Relaxed surfaces of Ca2ZnN2 (I4/mmm)

Miller indices refer to the conventional cell with roughly a = 3.6 Å, c = 12.7 Å. A slab's termination, or an adsorbate's site, needn't be the most stable one. Unless it was free, the lattice is the bulk crystal's, which may come from another functional.

A (110) slab (8 Ca, 8 N and 4 Zn atoms), relaxed in RPBE:
20
Lattice="5.1501 0 0 -2.575 6.3537 0 0 0 22.7451" pbc="T T F"
Zn 0 0 7.431
N 0 1.856 7.568
Ca 2.575 2.146 7.574
Ca 0 4.208 7.574
N 2.575 4.498 7.568
Zn 2.575 0 10.058
N 2.575 1.858 10.071
Ca 0 2.055 10.096
Ca 2.575 4.299 10.096
N 0 4.496 10.071
Ca 2.575 2.055 12.649
Ca 0 4.299 12.649
Zn 0 0 12.688
N 0 1.858 12.674
N 2.575 4.496 12.674
N 2.575 1.856 15.178
Ca 0 2.146 15.172
Ca 2.575 4.208 15.172
N 0 4.498 15.178
Zn 2.575 0 15.314

A (110) slab with N added as an adsorbate (16 Ca, 17 N and 8 Zn atoms, net moment 3 μB), relaxed in RPBE with the first 20 atoms held:
41
Lattice="2.575 6.3537 0 -7.7251 6.3537 0 0 0 22.7451" pbc="T T F"
Zn 0 0 6.181
Zn -2.575 6.354 6.181
N 0 1.856 6.318
Ca -2.575 2.146 6.324
Ca 0 4.208 6.324
N -2.575 4.498 6.318
N -2.575 8.21 6.318
Ca -5.15 8.5 6.324
Ca -2.575 10.561 6.324
N -5.15 10.851 6.318
Ca 0 2.055 8.846
Ca -2.575 4.299 8.846
N -5.15 4.496 8.821
N 0 4.496 8.821
Zn -5.15 6.354 8.808
Zn 0 6.354 8.808
N -5.15 8.211 8.821
N 0 8.211 8.821
Ca -2.575 8.409 8.846
Ca -5.15 10.652 8.846
N -0.023 1.884 11.382
Ca -5.174 4.292 11.387
Ca 0.023 4.311 11.392
N -2.577 4.51 11.384
Zn -2.571 6.362 11.398
N -2.558 8.212 11.395
Ca -5.168 8.419 11.418
Ca 0.009 8.429 11.388
N -5.168 10.804 11.369
Zn -7.688 6.347 11.691
N -7.169 6.434 13.726
Ca -2.574 4.302 13.885
N -4.975 4.474 13.901
N -0.049 4.568 13.916
N -4.928 8.238 13.936
N -0.034 8.283 13.917
Ca -2.515 8.477 13.913
Ca -5.207 10.617 13.946
Ca -0.155 2.203 14.049
Zn -5.182 6.358 14.071
Zn 0.025 6.42 14.051

A (110) slab with N added as an adsorbate (16 Ca, 17 N and 8 Zn atoms, net moment 1 μB), relaxed in RPBE with the first 20 atoms held:
41
Lattice="2.575 6.3537 0 -7.7251 6.3537 0 0 0 22.7451" pbc="T T F"
Zn 0 0 6.181
Zn -2.575 6.354 6.181
N 0 1.856 6.318
Ca -2.575 2.146 6.324
Ca 0 4.208 6.324
N -2.575 4.498 6.318
N -2.575 8.21 6.318
Ca -5.15 8.5 6.324
Ca -2.575 10.561 6.324
N -5.15 10.851 6.318
Ca 0 2.055 8.846
Ca -2.575 4.299 8.846
N -5.15 4.496 8.821
N 0 4.496 8.821
Zn -5.15 6.354 8.808
Zn 0 6.354 8.808
N -5.15 8.211 8.821
N 0 8.211 8.821
Ca -2.575 8.409 8.846
Ca -5.15 10.652 8.846
Ca -5.134 8.421 11.339
Ca -5.17 4.278 11.398
Ca -0.001 4.298 11.41
N -2.591 4.465 11.394
N -2.593 8.201 11.398
Ca -0.015 8.407 11.379
N -5.168 10.826 11.443
N 0.061 1.843 11.5
Zn -7.697 6.339 11.494
Zn -2.624 6.335 11.457
Ca -2.582 4.284 13.876
N -5.232 4.414 13.919
N -0.078 4.568 13.88
N -0.029 8.262 13.924
Ca -2.442 8.461 13.92
Ca -0.237 2.231 14.034
Zn -4.845 6.202 13.964
Zn -0.047 6.401 14.04
Ca -5.158 10.633 13.98
N -4.796 8.162 14.133
N -5.818 8.426 14.879

A (110) slab with N added as an adsorbate (16 Ca, 17 N and 8 Zn atoms, net moment 1 μB), relaxed in RPBE with the first 20 atoms held:
41
Lattice="2.575 6.3537 0 -7.7251 6.3537 0 0 0 22.7451" pbc="T T F"
Zn 0 0 6.181
Zn -2.575 6.354 6.181
N 0 1.856 6.318
Ca -2.575 2.146 6.324
Ca 0 4.208 6.324
N -2.575 4.498 6.318
N -2.575 8.21 6.318
Ca -5.15 8.5 6.324
Ca -2.575 10.561 6.324
N -5.15 10.851 6.318
Ca 0 2.055 8.846
Ca -2.575 4.299 8.846
N -5.15 4.496 8.821
N 0 4.496 8.821
Zn -5.15 6.354 8.808
Zn 0 6.354 8.808
N -5.15 8.211 8.821
N 0 8.211 8.821
Ca -2.575 8.409 8.846
Ca -5.15 10.652 8.846
Ca -5.152 8.471 11.35
N 0.057 1.88 11.445
Ca -5.131 4.245 11.445
Ca -0.01 4.305 11.407
N -2.586 4.44 11.414
Zn -7.693 6.389 11.393
Ca 0 8.386 11.417
N -5.129 10.89 11.392
Zn -2.612 6.297 11.459
N -2.641 8.148 11.458
Ca -5.133 10.869 13.847
Ca -2.541 4.173 13.934
N -0.015 4.513 13.906
N 0.025 8.2 13.924
N -5.201 8.619 13.903
N -2.604 10.597 13.913
Ca -0.034 2.189 13.983
Ca -2.578 8.337 13.992
Zn -0.017 6.356 14.068
Zn -4.856 5.901 14.591
N -5.477 7.692 14.745

A (110) slab (16 Ca, 16 N and 8 Zn atoms), relaxed in RPBE with the first 20 atoms held:
40
Lattice="2.575 6.3537 0 -7.7251 6.3537 0 0 0 22.7451" pbc="T T F"
Zn 0 0 6.181
Zn -2.575 6.354 6.181
N 0 1.856 6.318
Ca -2.575 2.146 6.324
Ca 0 4.208 6.324
N -2.575 4.498 6.318
N -2.575 8.21 6.318
Ca -5.15 8.5 6.324
Ca -2.575 10.561 6.324
N -5.15 10.851 6.318
Ca 0 2.055 8.846
Ca -2.575 4.299 8.846
N -5.15 4.496 8.821
N 0 4.496 8.821
Zn -5.15 6.354 8.808
Zn 0 6.354 8.808
N -5.15 8.211 8.821
N 0 8.211 8.821
Ca -2.575 8.409 8.846
Ca -5.15 10.652 8.846
N -0.003 1.854 11.425
Ca -5.153 4.294 11.398
Ca -0.003 4.294 11.4
N -2.577 4.492 11.427
Zn -2.578 6.35 11.443
Zn 2.572 6.349 11.444
N -2.577 8.208 11.424
Ca -5.153 8.406 11.398
Ca -0.003 8.405 11.399
N -5.153 10.845 11.427
Ca -0.006 2.139 13.924
Ca -2.581 4.202 13.925
N -5.155 4.489 13.932
N -0.006 4.49 13.932
N -5.157 8.204 13.931
N -0.005 8.204 13.932
Ca -2.581 8.493 13.922
Ca -5.157 10.557 13.924
Zn -5.156 6.345 14.061
Zn -0.007 6.347 14.063
